Relaxed structures: I-43d Bi4Si3O12(110) on Fm-3m ZrO2(110)

1 cell of Bi4Si3O12(110) on 4 of ZrO2(110), with [1-11] along [1-1-1]; the film is strained by −0.8% and −0.8% in the plane and +0.6% along its normal. The learned potential PET-MAD placed the film on the substrate, for up to three pairs of terminations. DFT then relaxed up to 6 Å on each side of the interface, with the rest of the substrate held and the rest of the film rigid, and the same atoms of each slab alone.

The interface (20 Bi, 148 O, 15 Si and 44 Zr atoms), relaxed in r2SCAN+rVV10:
227
Lattice="7.1852 5.0807 0 -7.1852 5.0807 0 0 0 51.2" pbc="T T F"
O -5.389 3.863 6.605
O -1.797 3.863 6.605
O 1.796 3.863 6.605
O 5.388 3.863 6.605
O -5.389 6.308 6.606
O -1.796 6.308 6.606
O 1.796 6.308 6.606
O 5.389 6.308 6.606
Zr -3.592 5.079 6.869
Zr 0.001 5.079 6.869
Zr 3.593 5.079 6.869
Zr 0.001 10.16 6.869
Zr -1.795 2.539 8.259
Zr 1.798 2.539 8.259
Zr -1.795 7.62 8.259
Zr 1.798 7.62 8.259
O 0.001 1.272 8.442
O -3.591 3.796 8.441
O 0.002 3.796 8.441
O 3.594 3.796 8.441
O -3.592 6.353 8.442
O 0.001 6.353 8.442
O 3.593 6.353 8.442
O 0.002 8.877 8.441
O -1.796 1.271 10.236
O 1.797 1.271 10.236
O -5.389 3.819 10.236
O -1.796 3.819 10.236
O 1.797 3.819 10.236
O 5.389 3.819 10.236
O -1.796 6.352 10.236
O 1.797 6.352 10.236
Zr 0 0 10.309
Zr -3.593 5.081 10.309
Zr 0 5.081 10.309
Zr 3.592 5.081 10.309
O 0 1.27 12.024
Zr -1.796 2.54 12.024
Zr 1.796 2.54 12.024
O -3.593 3.811 12.024
O 0 3.811 12.024
O 3.593 3.811 12.024
O -3.593 6.351 12.024
O 0 6.351 12.024
O 3.593 6.351 12.024
Zr -1.796 7.621 12.024
Zr 1.796 7.621 12.024
O 0 8.891 12.024
Zr 0 0 13.821
O -1.796 1.27 13.821
O 1.796 1.27 13.821
O -5.389 3.811 13.821
O -1.796 3.811 13.821
O 1.796 3.811 13.821
O 5.389 3.811 13.821
Zr -3.593 5.081 13.821
Zr 0 5.081 13.821
Zr 3.593 5.081 13.821
O -1.796 6.351 13.821
O 1.796 6.351 13.821
O 0 1.27 15.617
Zr -1.796 2.54 15.617
Zr 1.796 2.54 15.617
O -3.593 3.811 15.617
O 0 3.811 15.617
O 3.593 3.811 15.617
O -3.593 6.351 15.617
O 0 6.351 15.617
O 3.593 6.351 15.617
Zr -1.796 7.621 15.617
Zr 1.796 7.621 15.617
O 0 8.891 15.617
Zr 0 0 17.413
O -1.796 1.27 17.413
O 1.796 1.27 17.413
O -5.389 3.811 17.413
O -1.796 3.811 17.413
O 1.796 3.811 17.413
O 5.389 3.811 17.413
Zr -3.593 5.081 17.413
Zr 0 5.081 17.413
Zr 3.593 5.081 17.413
O -1.796 6.351 17.413
O 1.796 6.351 17.413
O 0 1.27 19.21
Zr -1.796 2.54 19.21
Zr 1.796 2.54 19.21
O -3.593 3.811 19.21
O 0 3.811 19.21
O 3.593 3.811 19.21
O -3.593 6.351 19.21
O 0 6.351 19.21
O 3.593 6.351 19.21
Zr -1.796 7.621 19.21
Zr 1.796 7.621 19.21
O 0 8.891 19.21
O 5.372 6.166 20.854
O 1.711 3.658 20.969
Zr -3.566 5.012 20.995
Zr 0.017 5.091 20.984
Zr 3.597 5.097 20.969
Zr 7.117 5.06 20.98
O -1.801 6.202 20.954
O 1.813 6.196 21.039
O 1.879 8.724 20.999
O -1.83 8.768 21.043
O -1.712 3.659 21.128
O -5.408 6.198 21.052
Zr 1.737 2.429 22.707
O -0.038 6.496 22.747
O 0.122 8.952 22.748
O -0.151 1.337 22.776
O 3.378 3.92 22.82
O -3.596 6.463 22.778
O 3.735 6.496 22.787
O -3.576 3.967 22.858
Zr -1.796 7.677 22.851
Zr 1.856 7.667 22.94
Zr -1.794 2.691 23.074
O 0.191 3.884 23.097
O 5.447 3.949 24.375
Zr 3.731 5.112 24.44
O 1.721 1.358 24.536
Zr -7.093 5.024 24.508
Zr -0.177 5.351 24.534
O 1.809 6.123 24.506
O -1.848 6.441 24.538
O -5.331 3.869 24.615
Zr -3.671 5.315 24.558
O -1.856 3.954 24.704
O -1.831 1.34 24.864
O 2.733 3.711 25.55
Bi -0.721 2.587 26.578
O -0.191 5.294 26.601
O -3.465 6.444 26.634
O -0.054 10.047 26.558
Si 2.827 2.751 26.873
O 1.355 2.349 27.427
Bi 1.985 6.018 27.438
O 1.534 8.05 27.43
O -2.487 3.546 27.599
Si 0.273 8.992 27.767
O 3.412 3.764 27.998
Bi -1.708 6.016 28.086
O -1.052 8.061 28.056
O -1.029 1.846 28.682
Si -2.496 2.574 28.917
O 3.572 6.486 28.92
O -6.566 4.686 29.176
O 0.763 5.69 29.16
Bi 4.528 4.249 29.734
Bi 0.955 1.674 29.765
O -2.906 7.212 30.215
O -2.662 3.378 30.302
Si 1.115 5.071 30.64
O 2.619 4.46 30.784
O 0.11 3.822 30.888
Bi 2.028 8.426 30.912
O -4.652 5.468 31.128
O -0.464 1.201 31.381
Si -3.332 6.35 31.533
O 0.963 6.275 31.73
O -2.059 5.455 31.982
Bi -1.546 3.344 32.19
O 5.05 4.465 32.228
O 0.406 8.942 32.26
Si 6.537 5.083 32.459
O -4.017 3.154 32.777
O -3.772 7.232 32.846
Bi 3.194 4.261 33.362
Bi -0.398 6.803 33.371
O -0.178 4.691 33.884
O -0.421 0.61 33.955
Si 2.944 7.625 34.273
Bi -5.141 5.886 34.541
O 3.997 6.403 34.472
O 1.456 7.008 34.505
O 1.533 2.915 34.751
O 4.529 3.746 35.025
Si 0.246 3.808 35.187
O -4.036 3.75 35.349
O -1.04 2.914 35.623
Bi 5.63 5.887 35.829
O -3.51 6.4 35.903
O -0.966 7.011 35.872
Si -2.454 7.622 36.103
O -6.268 5.688 36.415
O 0.676 4.693 36.486
Bi -2.702 4.266 37.012
Bi 0.894 6.804 37.001
O -2.914 2.153 37.528
O -2.677 8.229 37.599
Si -6.047 5.082 37.912
O -4.558 4.471 38.142
O 0.086 8.939 38.114
Bi 2.038 3.346 38.183
O 2.554 5.455 38.388
O -0.44 6.289 38.666
Si 3.827 6.34 38.816
O 0.987 1.227 38.957
O 5.11 5.43 39.213
O -2.116 4.444 39.502
Bi -1.525 8.403 39.483
O 0.465 3.926 39.557
Si -0.642 5.088 39.751
O 3.164 3.036 40.016
O 3.454 7.187 40.199
Bi -0.541 1.751 40.445
Bi -4.031 4.369 40.691
O -0.181 9.844 41.027
O -0.505 5.699 41.264
Si 2.836 2.76 41.588
O 1.284 2.227 41.833
Bi 2.335 6.086 41.949
O 1.596 8.259 41.944
O -3.406 6.53 41.969
O -2.667 3.947 42.356
Si 0.244 9.058 42.414
O 3.108 4.052 42.485
O -1.236 1.683 42.615
O -0.931 8.033 42.806
Bi -1.636 6.064 43.009
Si -2.37 2.665 43.35
O 3.484 6.844 43.501
O -6.558 4.955 43.654
Bi 0.439 1.93 43.908
O -1.468 3.119 44.605

The strained slab of I-43d Bi4Si3O12(110) alone (20 Bi, 60 O and 15 Si atoms), relaxed in r2SCAN+rVV10:
95
Lattice="7.1852 5.0807 0 -7.1852 5.0807 0 0 0 32" pbc="T T F"
O 1.982 3.066 6.602
Bi 0.084 1.878 7.298
O -0.066 9.977 7.537
O -2.972 6.792 7.701
Si 2.888 2.62 7.854
Bi 2.155 6.044 8.186
O 1.515 8.024 8.488
O 1.761 1.644 8.602
O -2.519 3.99 8.63
O 3.19 3.916 8.829
Si 0.283 9.015 8.8
O 3.916 6.501 9.247
O -1.064 8.181 9.222
Bi -1.845 6.047 9.278
O -0.767 2.158 9.375
Si -2.31 2.731 9.591
O 0.969 5.611 9.877
O -6.555 4.747 10.192
Bi 4.539 4.336 10.502
Bi 1.03 1.731 10.759
O -2.982 7.179 11.002
O -2.644 3.076 11.149
Si 1.135 5.077 11.42
O 0.054 3.901 11.665
O 2.631 4.481 11.667
Bi 2.019 8.394 11.708
O -4.622 5.412 11.992
O -0.505 1.215 12.236
Si -3.334 6.319 12.378
O 0.902 6.314 12.461
O -2.057 5.437 12.8
Bi -1.545 3.327 13.008
O 5.051 4.448 13.046
O 0.407 8.925 13.077
Si 6.538 5.066 13.277
O -4.015 3.136 13.595
O -3.771 7.214 13.664
Bi 3.196 4.244 14.18
Bi -0.396 6.785 14.189
O -0.176 4.674 14.702
O -0.42 0.593 14.773
Si 2.945 7.607 15.09
O 3.998 6.385 15.29
O 1.458 6.991 15.323
Bi -5.14 5.868 15.359
O 1.535 2.897 15.569
O 4.53 3.729 15.843
Si 0.248 3.791 16.004
O -4.034 3.732 16.167
O -1.038 2.896 16.441
Bi 5.632 5.87 16.647
O -3.509 6.383 16.721
O -0.964 6.994 16.69
Si -2.453 7.605 16.921
O -6.266 5.67 17.233
O 0.678 4.676 17.303
Bi -2.7 4.249 17.829
Bi 0.895 6.787 17.819
O -2.912 2.136 18.346
O -2.675 8.212 18.417
Si -6.045 5.065 18.73
O 0.088 8.921 18.931
Bi 2.039 3.328 19.001
O -4.556 4.454 18.96
O 2.556 5.437 19.206
O -0.439 6.272 19.483
Si 3.828 6.323 19.634
O 0.988 1.209 19.774
O 5.112 5.413 20.031
O -2.114 4.426 20.32
Bi -1.524 8.386 20.301
O 0.467 3.908 20.375
Si -0.64 5.071 20.569
O 3.165 3.018 20.833
O 3.456 7.17 21.017
Bi -0.539 1.734 21.263
Bi -4.029 4.352 21.509
O -0.179 9.827 21.845
O -0.504 5.681 22.081
Si 2.837 2.743 22.405
O 1.286 2.209 22.651
Bi 2.336 6.069 22.767
O -3.405 6.513 22.787
O 1.598 8.242 22.762
O -2.666 3.93 23.174
Si 0.245 9.041 23.232
O 3.109 4.035 23.303
O -1.235 1.666 23.433
O -0.93 8.016 23.624
Bi -1.635 6.047 23.827
Si -2.369 2.648 24.168
O 3.485 6.827 24.318
O -6.556 4.938 24.472
Bi 0.44 1.913 24.725
O -1.467 3.102 25.423
